Relaxed crystal structures

CaNb2O6 (Pmc21), relaxed in r2SCAN:
{"group": "Pmc2_1", "cell": {"a": 7.775, "b": 5.42, "c": 5.544}, "sites": [["Ca", "2a", 0, 0.7434, 0.03], ["Nb", "4c", 0.2606, 0.7562, 0.502], ["O", "2a", 0, 0.8256, 0.4537], ["O", "2b", 0.5, 0.6793, 0.4829], ["O", "4c", 0.1967, 0.4624, 0.2557], ["O", "4c", 0.2695, 0.0485, 0.6779]]}

CaW2O7 (Cmc21), relaxed in r2SCAN:
{"group": "Cmc2_1", "cell": {"a": 17.486, "b": 5.309, "c": 5.38}, "sites": [["Ca", "4a", 0, 0.7509, 0.03], ["W", "8b", 0.1229, 0.7499, 0.5004], ["O", "4a", 0, 0.8145, 0.4671], ["O", "8b", 0.2169, 0.6741, 0.4942], ["O", "8b", 0.0913, 0.4667, 0.2643], ["O", "8b", 0.1209, 0.0433, 0.6915]]}

Ca4Bi2O7 (P2), relaxed in r2SCAN:
{"group": "P2", "cell": {"a": 5.85, "b": 3.472, "c": 10.86, "beta": 107.41}, "sites": [["Bi", "2e", 0.1587, 0.45, 0.8926], ["Ca", "2e", 0.8949, 0.0119, 0.6193], ["Ca", "2e", 0.4232, 0.5262, 0.6496], ["O", "2e", 0.8346, 0.5081, 0.7497], ["O", "2e", 0.278, 0.0415, 0.7649], ["O", "1a", 0, 0.0399, 0], ["O", "1b", 0, 0.5165, 0.5], ["O", "1d", 0.5, 0.0202, 0.5]]}

CaTa2O6 (P2/c), relaxed in r2SCAN:
{"group": "P2/c", "cell": {"a": 7.827, "b": 5.466, "c": 5.472, "beta": 90.82}, "sites": [["Ca", "2e", 0, 0.2475, 0.25], ["Ta", "4g", 0.26, 0.2494, 0.7596], ["O", "2e", 0, 0.8155, 0.25], ["O", "2f", 0.5, 0.6883, 0.25], ["O", "4g", 0.2009, 0.4763, 0.4866], ["O", "4g", 0.2625, 0.038, 0.0488]]}

Ca2Fe2O5 (Ima2), relaxed in PBEsol:
{"group": "Ima2", "cell": {"a": 14.583, "b": 5.544, "c": 5.353}, "sites": [["Ca", "8c", 0.108, 0.0228, 0.487], ["Fe", "4a", 0, 0, 0.0012], ["Fe", "4b", 0.25, 0.9349, 0.9513], ["O", "8c", 0.9832, 0.2574, 0.2417], ["O", "8c", 0.1396, 0.0723, 0.0274], ["O", "4b", 0.25, 0.8721, 0.6053]]}
